Relaxed structures: P63/mmc Ti(0001) on P-6m2 WC(11-20)

2 cells of Ti(0001) on 1 of WC(11-20), with [11-20] along [0001]; the film is strained by −0.9% and −3.3% in the plane and +1.3% along its normal. The learned potential PET-MAD placed the film on the substrate, for up to three pairs of terminations. DFT then relaxed up to 6 Å on each side of the interface, with the rest of the substrate held and the rest of the film rigid, and the same atoms of each slab alone.

The interface (C8Ti10W8), relaxed in r2SCAN+rVV10:
26
Lattice="2.8329 0 0 0 5.0315 0 0 0 34.56" pbc="T T F"
C 1.417 0.961 6.694
W 0 2.423 6.662
W 0.001 0.006 7.958
C 1.415 3.365 7.99
C 1.415 0.836 9.459
W 0 2.526 9.46
W 0.001 0 10.904
C 1.414 3.351 10.909
C 1.417 0.845 12.35
W 2.832 2.518 12.368
W 0 0.002 13.781
C 1.416 3.35 13.828
C 1.417 0.85 15.236
W 0 2.527 15.318
W 0 4.992 16.614
C 1.417 3.337 16.873
Ti 0 2.271 18.208
Ti 1.417 4.62 18.898
Ti 1.416 1.507 20.867
Ti 0 3.96 21.17
Ti 0.001 2.338 23.376
Ti 1.417 4.853 23.376
Ti 1.412 1.439 25.762
Ti 2.828 3.955 25.762
Ti 2.826 2.321 27.961
Ti 1.41 4.837 27.961

The strained slab of P63/mmc Ti(0001) alone (Ti10), relaxed in r2SCAN+rVV10:
10
Lattice="2.8329 0 0 0 5.0315 0 0 0 22.4" pbc="T T F"
Ti 0.002 2.396 6.63
Ti 1.417 4.912 6.63
Ti 1.418 1.516 8.809
Ti 0.001 4.032 8.808
Ti 0.004 2.422 11.199
Ti 1.421 4.938 11.199
Ti 1.416 1.524 13.585
Ti 2.832 4.04 13.585
Ti 2.83 2.406 15.784
Ti 1.413 4.921 15.784
